Relaxed structures from a DFT study of the Al vacancy on Al/Cu-terminated D513 Cu2Al3(11-20)

They can include metastable forms and reference structures, such as a clean host or a free molecule. Learned potentials proposed many of the starting structures, and made any amorphous part.

A slab (Al59Cu40), relaxed in r2SCAN with the first 40 atoms held:
99
Lattice="9.9833 -7.1044 0 9.9833 7.1044 0 0 0 23" pbc="T T F"
Al 6.74 -4.736 6.5
Cu 9.186 -4.736 6.5
Al 11.732 -4.736 6.5
Cu 5.789 -2.368 6.5
Al 8.235 -2.368 6.5
Cu 10.78 -2.368 6.5
Al 13.227 -2.368 6.5
Cu 15.772 -2.368 6.5
Al 0 0 6.5
Al 4.992 0 6.5
Al 9.983 0 6.5
Al 14.975 0 6.5
Cu 4.195 2.368 6.5
Al 6.74 2.368 6.5
Cu 9.186 2.368 6.5
Al 11.732 2.368 6.5
Cu 14.178 2.368 6.5
Al 8.235 4.736 6.5
Cu 10.78 4.736 6.5
Al 13.227 4.736 6.5
Cu 10.78 -5.92 8.551
Al 4.992 -3.552 8.551
Al 9.983 -3.552 8.551
Al 1.748 -1.184 8.551
Cu 4.195 -1.184 8.551
Al 6.74 -1.184 8.551
Cu 9.186 -1.184 8.551
Al 11.732 -1.184 8.551
Cu 14.178 -1.184 8.551
Al 16.723 -1.184 8.551
Al 3.243 1.184 8.551
Cu 5.789 1.184 8.551
Al 8.235 1.184 8.551
Cu 10.78 1.184 8.551
Al 13.227 1.184 8.551
Cu 15.772 1.184 8.551
Al 18.218 1.184 8.551
Al 4.992 3.552 8.551
Al 9.983 3.552 8.551
Cu 9.186 5.92 8.551
Cu 9.223 -4.727 10.638
Cu 5.755 -2.388 10.632
Cu 10.754 -2.372 10.624
Cu 15.743 -2.377 10.648
Al 8.218 -2.347 10.64
Al 13.215 -2.35 10.64
Al 4.984 -0.003 10.616
Al 9.983 0 10.611
Al 14.982 0.003 10.616
Al 6.752 2.35 10.64
Al 11.749 2.347 10.64
Cu 4.223 2.377 10.648
Cu 9.213 2.372 10.625
Cu 14.212 2.388 10.632
Cu 10.744 4.727 10.638
Al 6.761 -4.769 10.663
Al 11.743 -4.768 10.664
Al 0.001 0 10.683
Al 8.223 4.768 10.664
Al 13.205 4.769 10.663
Al 4.992 -3.552 12.719
Al 9.989 -3.526 12.678
Cu 4.235 -1.148 12.682
Cu 9.22 -1.143 12.676
Cu 14.227 -1.148 12.673
Cu 5.74 1.148 12.673
Cu 10.747 1.143 12.675
Cu 15.732 1.148 12.681
Al 9.979 3.526 12.678
Al 4.991 3.552 12.726
Cu 10.713 -5.941 12.782
Al 1.751 -1.178 12.821
Al 6.744 -1.192 12.765
Al 11.749 -1.197 12.763
Al 16.743 -1.184 12.781
Al 3.225 1.183 12.781
Al 8.218 1.196 12.763
Al 13.223 1.191 12.765
Al 18.216 1.177 12.821
Cu 9.254 5.94 12.78
Cu 9.244 -4.59 14.664
Al 11.741 -4.633 14.715
Cu 5.712 -2.361 14.739
Cu 10.707 -2.351 14.735
Cu 15.711 -2.395 14.747
Cu 4.257 2.394 14.747
Cu 9.26 2.351 14.735
Cu 14.256 2.36 14.738
Al 8.227 4.633 14.716
Cu 10.724 4.589 14.665
Al 6.736 -4.68 14.768
Al 8.23 -2.33 14.816
Al 13.243 -2.342 14.802
Al 6.725 2.342 14.803
Al 11.738 2.329 14.815
Al 13.232 4.679 14.768
Al 4.965 0.004 14.913
Al 9.983 0 14.92
Al 15.004 -0.005 14.912

A slab (Al59Cu40), relaxed in r2SCAN with the first 40 atoms held:
99
Lattice="9.9833 -7.1044 0 9.9833 7.1044 0 0 0 23" pbc="T T F"
Al 6.74 -4.736 6.5
Cu 9.186 -4.736 6.5
Al 11.732 -4.736 6.5
Cu 5.789 -2.368 6.5
Al 8.235 -2.368 6.5
Cu 10.78 -2.368 6.5
Al 13.227 -2.368 6.5
Cu 15.772 -2.368 6.5
Al 0 0 6.5
Al 4.992 0 6.5
Al 9.983 0 6.5
Al 14.975 0 6.5
Cu 4.195 2.368 6.5
Al 6.74 2.368 6.5
Cu 9.186 2.368 6.5
Al 11.732 2.368 6.5
Cu 14.178 2.368 6.5
Al 8.235 4.736 6.5
Cu 10.78 4.736 6.5
Al 13.227 4.736 6.5
Cu 10.78 -5.92 8.551
Al 4.992 -3.552 8.551
Al 9.983 -3.552 8.551
Al 1.748 -1.184 8.551
Cu 4.195 -1.184 8.551
Al 6.74 -1.184 8.551
Cu 9.186 -1.184 8.551
Al 11.732 -1.184 8.551
Cu 14.178 -1.184 8.551
Al 16.723 -1.184 8.551
Al 3.243 1.184 8.551
Cu 5.789 1.184 8.551
Al 8.235 1.184 8.551
Cu 10.78 1.184 8.551
Al 13.227 1.184 8.551
Cu 15.772 1.184 8.551
Al 18.218 1.184 8.551
Al 4.992 3.552 8.551
Al 9.983 3.552 8.551
Cu 9.186 5.92 8.551
Al 9.972 -7.092 10.621
Al 6.761 -4.75 10.642
Cu 5.749 -2.383 10.64
Cu 15.727 -2.393 10.645
Al 4.969 0.005 10.627
Al 9.991 -0.004 10.617
Al 14.972 -0.01 10.623
Al 6.758 2.339 10.643
Cu 9.226 2.379 10.62
Al 11.752 2.357 10.639
Cu 14.215 2.387 10.643
Cu 10.743 4.734 10.642
Al 8.207 4.75 10.633
Al 11.762 -4.789 10.71
Cu 9.235 -4.702 10.661
Cu 10.74 -2.396 10.662
Al 13.203 -2.361 10.659
Al 8.218 -2.339 10.663
Cu 4.236 2.378 10.656
Al 13.205 4.772 10.661
Cu 9.216 5.933 12.637
Cu 10.689 -5.966 12.729
Al 4.985 -3.543 12.724
Cu 14.222 -1.172 12.696
Cu 4.242 -1.133 12.68
Cu 9.232 -1.144 12.669
Cu 5.76 1.136 12.659
Al 8.235 1.197 12.732
Cu 10.746 1.152 12.675
Cu 15.72 1.153 12.664
Al 18.183 1.19 12.748
Al 4.99 3.525 12.731
Al 9.993 3.556 12.703
Al 10.083 -3.556 12.794
Al 6.758 -1.188 12.79
Al 11.751 -1.187 12.809
Al 16.732 -1.199 12.778
Al 1.763 -1.145 12.789
Al 13.217 1.182 12.762
Al 3.179 1.283 13.008
Cu 9.21 -4.755 14.685
Al 13.144 -2.621 14.736
Cu 5.719 -2.381 14.747
Cu 15.687 -2.385 14.749
Cu 9.286 2.397 14.722
Cu 14.245 2.371 14.738
Cu 10.719 4.722 14.732
Al 6.728 -4.739 14.794
Al 8.246 -2.427 14.796
Cu 10.677 -2.276 14.756
Cu 4.452 2.381 14.793
Al 6.824 2.372 14.799
Al 11.741 2.384 14.792
Al 8.247 4.732 14.788
Al 13.235 4.732 14.794
Al 4.977 -0.001 14.916
Al 9.919 0.031 14.916
Al 14.956 -0.018 14.905
Al 19.872 -0.017 14.882
